Relaxed structures from a DFT study of the etch step (*O)3Si(NH2) + H2O(g) → (*O)2Si(NH2)(OH) + *OH (H2O breaking the Si-O back bond) on α-cristobalite SiO2(101) with 4.9 single silanols per nm²

They can include metastable forms, forms that only their symmetry keeps from distorting, and reference structures, such as a clean host or a free molecule. Many lattices were held, and may come from another functional. Learned potentials proposed many of the starting structures, and made any amorphous part.

A slab (17 H, 1 N, 63 O and 32 Si atoms), relaxed in r2SCAN+rVV10 with the first 40 atoms held:
113
Lattice="12.8567 0 0 -2.0524 12.6918 0 0 0 22.5" pbc="T T F"
H 7.08 2.814 6
H 3.353 5.987 6
H -0.375 9.16 6
H 8.755 12.333 6
H 1.73 0.184 6.474
H 10.859 3.357 6.474
H 7.132 6.53 6.474
H 3.405 9.703 6.474
O 5.86 1.102 7.332
O 2.133 4.275 7.332
O 11.262 7.448 7.332
O 7.535 10.621 7.332
Si 6.589 2.542 7.355
Si 2.862 5.715 7.355
Si -0.866 8.888 7.355
Si 8.264 12.061 7.355
Si 2.254 0.295 7.843
O 9.267 0.518 7.774
Si 11.383 3.467 7.843
O 5.539 3.691 7.774
Si 7.656 6.64 7.843
O 1.812 6.864 7.774
Si 3.929 9.813 7.843
O 10.941 10.037 7.774
O 0 2.816 7.898
O 9.129 5.989 7.898
O 5.402 9.162 7.898
O 1.675 12.335 7.898
Si 5.232 0.017 8.345
O 2.383 1.84 8.29
Si 1.505 3.19 8.345
O 11.512 5.013 8.29
Si 10.634 6.363 8.345
O 7.785 8.186 8.29
Si 6.907 9.536 8.345
O 4.058 11.358 8.29
O 7.806 2.577 8.414
O 4.078 5.75 8.414
O 0.351 8.923 8.414
O 9.481 12.096 8.414
Si 9.105 1.719 8.854
O 10.408 2.675 8.865
Si 5.378 4.891 8.854
O 6.68 5.848 8.866
Si 1.651 8.065 8.855
O 2.954 9.02 8.866
Si 10.782 11.239 8.855
O -0.773 12.195 8.865
O 5.257 0.675 9.812
O 1.527 3.83 9.825
O 10.657 7.003 9.824
O 6.903 10.181 9.826
O 8.911 1.147 10.354
O 5.183 4.313 10.352
O 1.458 7.494 10.355
O 10.6 10.672 10.359
Si 4.578 0.427 11.247
O 0.041 2.181 11.233
O 9.169 5.357 11.233
O 1.753 11.692 11.218
Si 0.842 3.591 11.26
Si 9.97 6.767 11.259
O 5.463 8.513 11.254
Si 6.238 9.937 11.273
O 3.54 1.624 11.564
O -0.167 4.809 11.583
O 8.963 7.987 11.581
O 5.207 11.131 11.63
Si 9.368 1.369 11.894
Si 5.64 4.521 11.893
Si 1.917 7.711 11.895
Si 11.06 10.892 11.899
O 10.838 0.762 12.158
O 7.115 3.923 12.154
O 3.387 7.1 12.156
O -0.319 10.307 12.17
O 9.492 2.938 12.261
O 5.754 6.087 12.269
O 2.037 9.277 12.266
O -1.696 12.46 12.275
O 5.743 0.478 12.365
Si 12.385 1.149 12.381
O 1.994 3.599 12.399
Si 8.66 4.316 12.377
O 11.123 6.779 12.395
Si 4.936 7.473 12.39
O 7.414 9.969 12.385
Si 1.236 10.674 12.38
Si 3.317 2.726 12.734
Si -0.406 5.92 12.741
Si 8.732 9.102 12.737
O 8.31 0.591 12.841
O 4.584 3.727 12.832
O 0.857 6.926 12.836
O 10.005 10.096 12.836
Si 4.987 12.274 12.763
O -0.236 1.85 13.837
O 8.897 5.008 13.836
O 1.517 11.383 13.821
O 5.169 8.147 13.855
O 2.986 1.964 14.137
O 8.38 8.365 14.148
H 2.458 11.358 14.095
H 3.283 1.047 14.218
H 0.672 1.801 14.172
H 9.808 4.971 14.164
O -0.752 5.178 14.15
H 6.085 8.144 14.171
N 4.598 11.482 14.228
H -0.402 4.288 14.28
H 8.739 7.481 14.289
H 4.889 10.512 14.312
H 4.758 11.963 15.103

A slab (19 H, 1 N, 64 O and 32 Si atoms), relaxed in r2SCAN+rVV10 with the first 40 atoms held:
116
Lattice="12.8567 0 0 -2.0524 12.6918 0 0 0 22.5" pbc="T T F"
H 7.08 2.814 6
H 3.353 5.987 6
H -0.375 9.16 6
H 8.755 12.333 6
H 1.73 0.184 6.474
H 10.859 3.357 6.474
H 7.132 6.53 6.474
H 3.405 9.703 6.474
O 5.86 1.102 7.332
O 2.133 4.275 7.332
O 11.262 7.448 7.332
O 7.535 10.621 7.332
Si 6.589 2.542 7.355
Si 2.862 5.715 7.355
Si -0.866 8.888 7.355
Si 8.264 12.061 7.355
Si 2.254 0.295 7.843
O 9.267 0.518 7.774
Si 11.383 3.467 7.843
O 5.539 3.691 7.774
Si 7.656 6.64 7.843
O 1.812 6.864 7.774
Si 3.929 9.813 7.843
O 10.941 10.037 7.774
O 0 2.816 7.898
O 9.129 5.989 7.898
O 5.402 9.162 7.898
O 1.675 12.335 7.898
Si 5.232 0.017 8.345
O 2.383 1.84 8.29
Si 1.505 3.19 8.345
O 11.512 5.013 8.29
Si 10.634 6.363 8.345
O 7.785 8.186 8.29
Si 6.907 9.536 8.345
O 4.058 11.358 8.29
O 7.806 2.577 8.414
O 4.078 5.75 8.414
O 0.351 8.923 8.414
O 9.481 12.096 8.414
Si 9.102 1.718 8.852
O 10.408 2.672 8.866
Si 5.38 4.892 8.851
O 6.68 5.85 8.866
Si 1.651 8.066 8.856
O 2.955 9.02 8.865
Si 10.782 11.24 8.855
O -0.773 12.196 8.866
O 5.263 0.692 9.798
O 1.537 3.802 9.842
O 10.656 6.998 9.827
O 6.893 10.183 9.827
O 8.882 1.139 10.344
O 5.204 4.302 10.346
O 1.461 7.501 10.36
O 10.601 10.686 10.365
Si 4.584 0.419 11.225
O 0.022 2.172 11.246
O 9.174 5.352 11.248
O 1.776 11.676 11.183
Si 0.858 3.561 11.283
Si 9.98 6.76 11.267
O 5.472 8.524 11.273
Si 6.244 9.95 11.287
O 3.526 1.604 11.537
O -0.127 4.797 11.609
O 8.978 7.98 11.597
O 5.225 11.141 11.669
Si 9.355 1.349 11.878
Si 5.659 4.521 11.884
Si 1.93 7.715 11.899
Si 11.073 10.894 11.904
O 10.822 0.713 12.097
O 9.51 2.92 12.236
O 7.126 3.911 12.181
O 5.769 6.086 12.25
O 3.398 7.097 12.151
O -0.301 10.317 12.156
O 5.746 0.497 12.334
O 2.05 9.28 12.277
O -1.694 12.459 12.308
Si 12.35 1.128 12.374
O 1.995 3.52 12.441
Si 8.68 4.296 12.381
O 11.141 6.765 12.394
Si 4.947 7.47 12.395
O 7.436 9.975 12.382
Si 1.255 10.681 12.364
Si 3.357 2.688 12.727
Si 8.746 9.105 12.744
O 4.595 3.727 12.814
Si -0.384 5.918 12.752
O 0.872 6.932 12.844
O 10.03 10.086 12.842
Si 4.969 12.294 12.792
O 8.303 0.606 12.851
O 12.509 1.839 13.837
O 1.531 11.431 13.786
O 8.922 4.953 13.854
O 5.174 8.11 13.873
H 3.269 0.928 14.1
H 2.477 11.406 14.063
O 3.238 1.898 14.152
H 9.836 4.93 14.175
O -0.736 5.188 14.167
H 6.089 8.125 14.188
O 8.383 8.387 14.161
H 0.457 1.637 14.327
H -0.371 4.306 14.31
N 4.519 11.537 14.251
H 8.801 7.542 14.36
H 4.902 10.622 14.46
H 6.663 2.315 14.639
H 5.225 1.933 14.954
O 6.141 1.682 15.142
H 4.521 12.144 15.065

A slab (19 H, 1 N, 64 O and 32 Si atoms), relaxed in r2SCAN+rVV10 with the first 40 atoms held:
116
Lattice="12.8567 0 0 -2.0524 12.6918 0 0 0 22.5" pbc="T T F"
H 7.08 2.814 6
H 3.353 5.987 6
H -0.375 9.16 6
H 8.755 12.333 6
H 1.73 0.184 6.474
H 10.859 3.357 6.474
H 7.132 6.53 6.474
H 3.405 9.703 6.474
O 5.86 1.102 7.332
O 2.133 4.275 7.332
O 11.262 7.448 7.332
O 7.535 10.621 7.332
Si 6.589 2.542 7.355
Si 2.862 5.715 7.355
Si -0.866 8.888 7.355
Si 8.264 12.061 7.355
Si 2.254 0.295 7.843
O 9.267 0.518 7.774
Si 11.383 3.467 7.843
O 5.539 3.691 7.774
Si 7.656 6.64 7.843
O 1.812 6.864 7.774
Si 3.929 9.813 7.843
O 10.941 10.037 7.774
O 0 2.816 7.898
O 9.129 5.989 7.898
O 5.402 9.162 7.898
O 1.675 12.335 7.898
Si 5.232 0.017 8.345
O 2.383 1.84 8.29
Si 1.505 3.19 8.345
O 11.512 5.013 8.29
Si 10.634 6.363 8.345
O 7.785 8.186 8.29
Si 6.907 9.536 8.345
O 4.058 11.358 8.29
O 7.806 2.577 8.414
O 4.078 5.75 8.414
O 0.351 8.923 8.414
O 9.481 12.096 8.414
Si 9.102 1.72 8.836
Si 10.77 11.235 8.849
O 10.395 2.687 8.859
Si 5.379 4.889 8.856
O 6.681 5.85 8.865
Si 1.65 8.062 8.851
O 2.955 9.018 8.869
O -0.779 12.187 8.872
O 5.306 0.607 9.849
O 1.575 3.873 9.804
O 10.715 7.04 9.806
O 6.855 10.202 9.83
O 8.946 1.124 10.336
O 1.475 7.452 10.34
O 10.48 10.638 10.326
O 5.236 4.287 10.352
O 1.74 11.606 11.145
O 11.462 1.063 11.154
O 9.575 5.149 11.166
Si 4.654 0.282 11.294
Si 10.186 6.642 11.269
O 5.738 8.357 11.284
Si 6.359 9.845 11.326
Si 1.29 3.605 11.363
O 0.928 2.045 11.537
Si 9.932 1.305 11.602
O 3.73 1.541 11.691
O 9.065 7.72 11.713
Si 5.901 4.412 11.83
O 0.1 4.592 11.836
Si 2.057 7.65 11.84
O -0.288 10.043 11.792
Si 11.108 10.706 11.814
O 7.414 3.864 11.857
O 3.55 7.053 11.973
O 5.324 10.905 11.951
Si -0.138 1.049 12.184
O 2.131 9.219 12.221
Si 1.179 10.541 12.243
O 9.732 2.746 12.288
O 2.596 3.863 12.273
Si 8.935 4.15 12.275
O 5.933 5.958 12.289
O 11.393 6.696 12.336
O 7.667 9.928 12.295
O -1.624 12.237 12.313
Si 5.088 7.324 12.355
O 5.755 0.111 12.462
H 7.754 11.952 12.576
O 9.666 0.2 12.774
Si 3.658 2.735 12.785
Si -0.179 5.848 12.825
Si 8.862 8.933 12.762
O 10.177 9.866 12.841
O 5.07 3.514 12.877
O 1.1 6.834 12.86
Si 4.63 11.695 13.209
O 12.353 1.639 13.656
O 9.046 4.861 13.739
O 1.141 11.215 13.71
H 8.426 0.171 13.907
O 5.156 7.959 13.851
H 3.687 9.677 13.985
H 9.922 4.831 14.149
H 2.039 11.088 14.137
H 11.852 1.075 14.249
O 3.217 2.157 14.228
H 6.035 8.075 14.235
O 8.395 8.318 14.195
N 3.715 10.657 14.239
H 3.118 1.202 14.3
O -0.605 5.294 14.297
O 5.599 12.407 14.28
H 8.69 7.419 14.385
H -0.111 4.544 14.642
H 4.072 10.717 15.187

A slab (19 H, 1 N, 64 O and 32 Si atoms), relaxed in r2SCAN+rVV10 with the first 40 atoms held:
116
Lattice="12.8567 0 0 -2.0524 12.6918 0 0 0 22.5" pbc="T T F"
H 7.08 2.814 6
H 3.353 5.987 6
H -0.375 9.16 6
H 8.755 12.333 6
H 1.73 0.184 6.474
H 10.859 3.357 6.474
H 7.132 6.53 6.474
H 3.405 9.703 6.474
O 5.86 1.102 7.332
O 2.133 4.275 7.332
O 11.262 7.448 7.332
O 7.535 10.621 7.332
Si 6.589 2.542 7.355
Si 2.862 5.715 7.355
Si -0.866 8.888 7.355
Si 8.264 12.061 7.355
Si 2.254 0.295 7.843
O 9.267 0.518 7.774
Si 11.383 3.467 7.843
O 5.539 3.691 7.774
Si 7.656 6.64 7.843
O 1.812 6.864 7.774
Si 3.929 9.813 7.843
O 10.941 10.037 7.774
O 0 2.816 7.898
O 9.129 5.989 7.898
O 5.402 9.162 7.898
O 1.675 12.335 7.898
Si 5.232 0.017 8.345
O 2.383 1.84 8.29
Si 1.505 3.19 8.345
O 11.512 5.013 8.29
Si 10.634 6.363 8.345
O 7.785 8.186 8.29
Si 6.907 9.536 8.345
O 4.058 11.358 8.29
O 7.806 2.577 8.414
O 4.078 5.75 8.414
O 0.351 8.923 8.414
O 9.481 12.096 8.414
Si 9.11 1.723 8.843
O 10.409 2.681 8.864
Si 5.377 4.891 8.855
O 6.679 5.848 8.866
Si 1.649 8.066 8.855
O 2.956 9.017 8.867
Si 10.775 11.237 8.851
O -0.773 12.187 8.867
O 5.283 0.619 9.843
O 1.539 3.831 9.823
O 10.671 7.016 9.817
O 6.904 10.154 9.84
O 8.947 1.144 10.337
O 10.517 10.672 10.34
O 5.187 4.306 10.352
O 1.44 7.505 10.358
O 0.115 2.131 11.224
O 9.161 5.37 11.191
Si 9.982 6.765 11.247
Si 4.609 0.363 11.286
Si 0.881 3.559 11.265
O 5.467 8.515 11.312
Si 6.265 9.925 11.302
O 1.755 11.651 11.25
O 3.591 1.583 11.586
O -0.154 4.751 11.606
O 8.977 7.979 11.585
O 5.276 11.146 11.675
Si 9.431 1.407 11.857
Si 5.66 4.501 11.89
Si 1.903 7.692 11.899
Si 11.05 10.846 11.859
O -0.341 10.196 11.975
O 10.884 0.768 12.142
O 7.144 3.91 12.131
O 3.376 7.072 12.119
O 9.566 2.978 12.202
Si 8.686 4.324 12.341
O 5.756 6.068 12.271
O 2.013 9.243 12.337
O -1.662 12.404 12.267
O 5.744 0.382 12.448
Si 12.443 1.107 12.373
O 2.044 3.575 12.39
O 11.132 6.741 12.384
Si 4.917 7.44 12.402
O 7.436 9.946 12.421
Si 1.167 10.627 12.372
Si 3.356 2.69 12.744
Si -0.404 5.877 12.744
O 8.34 0.69 12.799
O 4.625 3.693 12.84
O 0.862 6.879 12.839
Si 8.757 9.074 12.759
O 10.026 10.071 12.846
Si 5.077 12.306 12.79
O -0.175 1.805 13.829
O 8.922 5.014 13.801
O 1.26 11.353 13.811
O 5.069 8.057 13.903
O 3.012 1.934 14.146
H 9.832 4.969 14.133
H 3.277 1.005 14.218
H 0.733 1.758 14.165
O -0.765 5.151 14.158
O 8.425 8.329 14.168
H -0.413 4.264 14.3
H 8.756 7.43 14.283
H 5.964 8.059 14.269
N 4.991 11.576 14.346
H 1.774 10.836 14.498
H 5.752 10.917 14.494
H 3.662 10.513 14.973
H 3.027 9.12 15.12
H 5.018 12.238 15.116
O 2.894 10.04 15.377

A slab (19 H, 1 N, 64 O and 32 Si atoms), relaxed in r2SCAN+rVV10 with the first 40 atoms held:
116
Lattice="12.8567 0 0 -2.0524 12.6918 0 0 0 22.5" pbc="T T F"
H 7.08 2.814 6
H 3.353 5.987 6
H -0.375 9.16 6
H 8.755 12.333 6
H 1.73 0.184 6.474
H 10.859 3.357 6.474
H 7.132 6.53 6.474
H 3.405 9.703 6.474
O 5.86 1.102 7.332
O 2.133 4.275 7.332
O 11.262 7.448 7.332
O 7.535 10.621 7.332
Si 6.589 2.542 7.355
Si 2.862 5.715 7.355
Si -0.866 8.888 7.355
Si 8.264 12.061 7.355
Si 2.254 0.295 7.843
O 9.267 0.518 7.774
Si 11.383 3.467 7.843
O 5.539 3.691 7.774
Si 7.656 6.64 7.843
O 1.812 6.864 7.774
Si 3.929 9.813 7.843
O 10.941 10.037 7.774
O 0 2.816 7.898
O 9.129 5.989 7.898
O 5.402 9.162 7.898
O 1.675 12.335 7.898
Si 5.232 0.017 8.345
O 2.383 1.84 8.29
Si 1.505 3.19 8.345
O 11.512 5.013 8.29
Si 10.634 6.363 8.345
O 7.785 8.186 8.29
Si 6.907 9.536 8.345
O 4.058 11.358 8.29
O 7.806 2.577 8.414
O 4.078 5.75 8.414
O 0.351 8.923 8.414
O 9.481 12.096 8.414
Si 9.109 1.721 8.848
Si 1.648 8.064 8.849
O 10.409 2.679 8.863
Si 5.379 4.892 8.853
O 6.68 5.85 8.865
O 2.954 9.017 8.869
Si 10.778 11.238 8.852
O -0.773 12.19 8.866
O 5.264 0.624 9.84
O 1.546 3.839 9.82
O 10.674 7.02 9.816
O 6.892 10.168 9.834
O 8.943 1.15 10.347
O 1.43 7.466 10.335
O 10.553 10.67 10.348
O 5.197 4.318 10.354
O 0.139 2.134 11.223
O 9.183 5.368 11.197
Si 9.991 6.771 11.249
Si 4.615 0.392 11.298
Si 0.889 3.569 11.262
O 5.453 8.559 11.327
Si 6.253 9.975 11.303
O 1.727 11.695 11.296
O 3.616 1.629 11.604
O -0.157 4.754 11.598
O 8.983 7.981 11.588
O 5.265 11.196 11.664
Si 9.44 1.397 11.868
Si 5.681 4.534 11.886
Si 1.913 7.665 11.865
Si 11.07 10.848 11.873
O -0.323 10.198 12.04
O 10.905 0.772 12.126
O 7.156 3.929 12.134
O 3.383 7.032 12.083
O 9.57 2.971 12.215
O 2.054 9.226 12.243
Si 8.702 4.325 12.347
O 5.79 6.107 12.252
O -1.643 12.408 12.275
O 5.758 0.402 12.438
Si 12.459 1.111 12.369
O 2.048 3.607 12.392
O 11.145 6.752 12.383
Si 4.909 7.452 12.373
O 7.447 9.97 12.394
Si 1.207 10.601 12.375
Si 3.373 2.747 12.748
Si -0.395 5.881 12.738
Si 8.753 9.089 12.749
O 8.384 0.666 12.835
O 4.636 3.756 12.846
O 0.874 6.882 12.832
O 10.032 10.076 12.847
Si 5.083 12.323 12.84
O -0.162 1.814 13.824
O 8.935 5.021 13.806
O 4.992 8.053 13.898
O 1.411 11.213 13.861
H 9.846 4.987 14.136
H 0.748 1.77 14.157
O 3.021 2.029 14.169
O -0.743 5.153 14.156
H 5.869 8.328 14.201
O 8.411 8.349 14.159
H -0.415 4.253 14.273
H 8.688 7.429 14.25
H 3.473 1.199 14.367
N 5.024 11.696 14.395
H 1.895 10.613 14.468
H 3.651 8.953 14.779
H 4.267 11.165 14.798
H 5.746 11.916 15.06
O 3.031 9.516 15.287
H 2.728 8.977 16.023

A slab (19 H, 1 N, 64 O and 32 Si atoms), relaxed in r2SCAN+rVV10 with the first 40 atoms held:
116
Lattice="12.8567 0 0 -2.0524 12.6918 0 0 0 22.5" pbc="T T F"
H 7.08 2.814 6
H 3.353 5.987 6
H -0.375 9.16 6
H 8.755 12.333 6
H 1.73 0.184 6.474
H 10.859 3.357 6.474
H 7.132 6.53 6.474
H 3.405 9.703 6.474
O 5.86 1.102 7.332
O 2.133 4.275 7.332
O 11.262 7.448 7.332
O 7.535 10.621 7.332
Si 6.589 2.542 7.355
Si 2.862 5.715 7.355
Si -0.866 8.888 7.355
Si 8.264 12.061 7.355
Si 2.254 0.295 7.843
O 9.267 0.518 7.774
Si 11.383 3.467 7.843
O 5.539 3.691 7.774
Si 7.656 6.64 7.843
O 1.812 6.864 7.774
Si 3.929 9.813 7.843
O 10.941 10.037 7.774
O 0 2.816 7.898
O 9.129 5.989 7.898
O 5.402 9.162 7.898
O 1.675 12.335 7.898
Si 5.232 0.017 8.345
O 2.383 1.84 8.29
Si 1.505 3.19 8.345
O 11.512 5.013 8.29
Si 10.634 6.363 8.345
O 7.785 8.186 8.29
Si 6.907 9.536 8.345
O 4.058 11.358 8.29
O 7.806 2.577 8.414
O 4.078 5.75 8.414
O 0.351 8.923 8.414
O 9.481 12.096 8.414
Si 10.783 11.24 8.849
Si 9.104 1.72 8.857
O 10.409 2.673 8.866
Si 5.377 4.894 8.861
O 6.683 5.846 8.865
Si 1.645 8.064 8.851
O 2.955 9.013 8.868
O -0.772 12.196 8.866
O 5.267 0.674 9.812
O 1.536 3.83 9.823
O 10.688 6.998 9.821
O 6.916 10.131 9.854
O 1.38 7.498 10.339
O 10.599 10.673 10.35
O 8.912 1.159 10.365
O 5.182 4.351 10.373
O 0.072 2.149 11.212
O 9.211 5.312 11.202
Si 10.004 6.726 11.246
O 1.826 11.63 11.201
Si 4.614 0.383 11.25
Si 0.863 3.564 11.259
O 5.506 8.448 11.318
Si 6.284 9.864 11.317
O 3.553 1.551 11.594
O -0.16 4.763 11.601
O 8.984 7.938 11.557
O 5.265 11.069 11.682
Si 9.383 1.359 11.905
Si 5.636 4.523 11.923
Si 1.905 7.661 11.861
Si 11.093 10.883 11.878
O 3.367 7.001 11.972
O 10.86 0.755 12.143
O 7.125 3.937 12.142
O -0.287 10.285 12.111
O 9.49 2.922 12.308
O 2.057 9.218 12.276
O -1.67 12.444 12.278
O 5.791 0.432 12.355
Si 12.408 1.132 12.369
O 2.021 3.56 12.388
Si 8.671 4.312 12.368
O 5.718 6.065 12.398
O 11.143 6.745 12.391
Si 4.856 7.438 12.423
O 7.459 9.87 12.443
Si 1.268 10.624 12.354
Si 3.332 2.677 12.741
Si 8.821 9.038 12.73
O 4.609 3.663 12.835
Si -0.393 5.881 12.753
O 0.873 6.881 12.838
O 10.049 10.08 12.816
Si 5.03 12.235 12.783
O 8.347 0.557 12.859
O -0.218 1.844 13.82
O 8.904 5.064 13.803
O 1.502 11.354 13.797
O 4.766 8.14 13.863
O 2.981 1.933 14.15
H 8.731 7.292 14.134
H 2.428 11.355 14.097
H 3.251 1.007 14.227
H 0.69 1.802 14.158
H 9.807 5.01 14.152
O -0.751 5.146 14.162
O 8.701 8.261 14.163
H -0.422 4.246 14.285
H 4.643 10.453 14.308
N 4.669 11.464 14.258
H 5.508 8.426 14.454
H 7.4 8.874 15.242
H 6.57 10.157 15.187
H 4.734 11.903 15.164
O 6.537 9.247 15.509

A slab (19 H, 1 N, 64 O and 32 Si atoms), relaxed in r2SCAN+rVV10 with the first 40 atoms held:
116
Lattice="12.8567 0 0 -2.0524 12.6918 0 0 0 22.5" pbc="T T F"
H 7.08 2.814 6
H 3.353 5.987 6
H -0.375 9.16 6
H 8.755 12.333 6
H 1.73 0.184 6.474
H 10.859 3.357 6.474
H 7.132 6.53 6.474
H 3.405 9.703 6.474
O 5.86 1.102 7.332
O 2.133 4.275 7.332
O 11.262 7.448 7.332
O 7.535 10.621 7.332
Si 6.589 2.542 7.355
Si 2.862 5.715 7.355
Si -0.866 8.888 7.355
Si 8.264 12.061 7.355
Si 2.254 0.295 7.843
O 9.267 0.518 7.774
Si 11.383 3.467 7.843
O 5.539 3.691 7.774
Si 7.656 6.64 7.843
O 1.812 6.864 7.774
Si 3.929 9.813 7.843
O 10.941 10.037 7.774
O 0 2.816 7.898
O 9.129 5.989 7.898
O 5.402 9.162 7.898
O 1.675 12.335 7.898
Si 5.232 0.017 8.345
O 2.383 1.84 8.29
Si 1.505 3.19 8.345
O 11.512 5.013 8.29
Si 10.634 6.363 8.345
O 7.785 8.186 8.29
Si 6.907 9.536 8.345
O 4.058 11.358 8.29
O 7.806 2.577 8.414
O 4.078 5.75 8.414
O 0.351 8.923 8.414
O 9.481 12.096 8.414
Si 9.102 1.718 8.852
O 10.408 2.672 8.866
Si 5.38 4.892 8.85
O 6.68 5.85 8.866
Si 1.651 8.066 8.856
O 2.954 9.02 8.865
Si 10.782 11.24 8.856
O -0.773 12.196 8.866
O 5.262 0.691 9.799
O 1.537 3.804 9.841
O 10.656 6.999 9.826
O 6.893 10.183 9.827
O 8.885 1.141 10.346
O 5.201 4.303 10.346
O 1.46 7.5 10.36
O 10.6 10.686 10.365
Si 4.581 0.418 11.225
O 0.024 2.168 11.241
O 9.174 5.351 11.242
O 1.772 11.676 11.182
Si 0.856 3.559 11.28
Si 9.978 6.76 11.264
O 5.469 8.524 11.272
Si 6.243 9.95 11.286
O 3.523 1.604 11.536
O -0.133 4.793 11.607
O 8.974 7.978 11.594
O 5.223 11.141 11.669
Si 9.351 1.352 11.882
Si 5.654 4.523 11.884
Si 1.926 7.714 11.9
Si 11.068 10.894 11.905
O 10.819 0.721 12.109
O 9.504 2.922 12.244
O 7.122 3.915 12.179
O 3.395 7.098 12.154
O -0.305 10.319 12.159
O 5.741 0.495 12.334
O 5.764 6.087 12.251
O 2.043 9.278 12.278
O -1.7 12.459 12.308
Si 12.35 1.131 12.375
O 1.991 3.519 12.441
Si 8.676 4.301 12.379
O 11.138 6.764 12.392
Si 4.944 7.472 12.396
O 7.434 9.973 12.383
Si 1.251 10.682 12.366
Si 3.354 2.688 12.726
Si 8.743 9.101 12.743
O 4.591 3.728 12.814
Si -0.389 5.913 12.75
O 0.868 6.926 12.842
O 10.026 10.084 12.842
Si 4.964 12.293 12.792
O 8.299 0.604 12.851
O 12.517 1.846 13.837
O 8.917 4.969 13.848
O 1.53 11.431 13.787
O 5.172 8.114 13.873
H 3.272 0.93 14.104
H 2.477 11.404 14.063
O 3.225 1.899 14.152
H 9.83 4.942 14.172
O -0.74 5.18 14.163
H 6.089 8.132 14.185
O 8.383 8.377 14.157
H 0.499 1.697 14.287
H -0.401 4.285 14.289
H 8.778 7.515 14.334
N 4.513 11.535 14.251
H 4.899 10.623 14.463
H 6.693 2.312 14.685
H 5.241 1.946 14.965
H 4.513 12.144 15.063
O 6.149 1.67 15.154

A slab (19 H, 1 N, 64 O and 32 Si atoms), relaxed in r2SCAN+rVV10 with the first 40 atoms held:
116
Lattice="12.8567 0 0 -2.0524 12.6918 0 0 0 22.5" pbc="T T F"
H 7.08 2.814 6
H 3.353 5.987 6
H -0.375 9.16 6
H 8.755 12.333 6
H 1.73 0.184 6.474
H 10.859 3.357 6.474
H 7.132 6.53 6.474
H 3.405 9.703 6.474
O 5.86 1.102 7.332
O 2.133 4.275 7.332
O 11.262 7.448 7.332
O 7.535 10.621 7.332
Si 6.589 2.542 7.355
Si 2.862 5.715 7.355
Si -0.866 8.888 7.355
Si 8.264 12.061 7.355
Si 2.254 0.295 7.843
O 9.267 0.518 7.774
Si 11.383 3.467 7.843
O 5.539 3.691 7.774
Si 7.656 6.64 7.843
O 1.812 6.864 7.774
Si 3.929 9.813 7.843
O 10.941 10.037 7.774
O 0 2.816 7.898
O 9.129 5.989 7.898
O 5.402 9.162 7.898
O 1.675 12.335 7.898
Si 5.232 0.017 8.345
O 2.383 1.84 8.29
Si 1.505 3.19 8.345
O 11.512 5.013 8.29
Si 10.634 6.363 8.345
O 7.785 8.186 8.29
Si 6.907 9.536 8.345
O 4.058 11.358 8.29
O 7.806 2.577 8.414
O 4.078 5.75 8.414
O 0.351 8.923 8.414
O 9.481 12.096 8.414
Si 5.383 4.896 8.844
Si 9.101 1.715 8.859
O 10.405 2.668 8.867
O 6.68 5.854 8.862
Si 1.651 8.065 8.852
O 2.953 9.021 8.862
Si 10.783 11.238 8.855
O -0.773 12.196 8.864
O 5.246 0.661 9.823
O 1.514 3.829 9.828
O 10.644 7.028 9.815
O 6.962 10.181 9.817
O 5.225 4.308 10.337
O 1.461 7.474 10.342
O 8.873 1.122 10.361
O 10.61 10.672 10.359
H 5.337 12.017 10.991
Si 6.221 9.996 11.236
Si 4.543 0.572 11.275
O -0.066 2.284 11.258
Si 0.797 3.654 11.261
O 9.051 5.531 11.262
Si 9.935 6.888 11.251
O 5.422 8.593 11.271
O 1.75 11.836 11.393
O 3.486 1.787 11.48
O -0.171 4.917 11.541
O 8.98 8.153 11.546
O 5.144 11.19 11.451
Si 9.335 1.485 11.888
Si 5.654 4.596 11.869
Si 1.913 7.755 11.875
Si 11.056 10.962 11.894
O 9.533 3.08 12.047
O 10.772 0.824 12.198
O 7.107 3.975 12.228
O 5.777 6.168 12.184
O 3.375 7.135 12.164
O 2.027 9.333 12.158
O -0.332 10.379 12.199
O -1.728 12.545 12.194
O 5.707 0.814 12.351
Si 12.329 1.206 12.385
O 1.921 3.641 12.431
Si 8.663 4.403 12.36
O 11.088 6.86 12.388
Si 4.923 7.525 12.389
O 7.354 10.061 12.393
Si 1.231 10.711 12.445
Si 3.302 2.841 12.71
Si -0.429 6.008 12.713
Si 8.703 9.231 12.727
O 4.557 3.867 12.801
O 0.832 7.013 12.832
O 9.97 10.23 12.85
O 8.244 0.901 12.918
Si 6.761 0.68 13.562
O -0.27 1.849 13.861
O 8.963 4.956 13.859
O 5.145 8.143 13.871
H 5.013 11.188 13.869
O 1.462 11.213 13.964
O 3.126 2.102 14.141
H 9.895 4.967 14.127
O -0.793 5.249 14.111
O 8.351 8.478 14.128
H 0.605 1.7 14.241
H 6.058 8.215 14.18
H -0.339 4.42 14.304
H 2.375 11.323 14.263
O 4.591 11.931 14.314
H 8.876 7.713 14.385
H 6.292 2.785 14.485
H 3.954 1.833 14.573
N 6.267 1.807 14.744
H 6.637 1.692 15.678
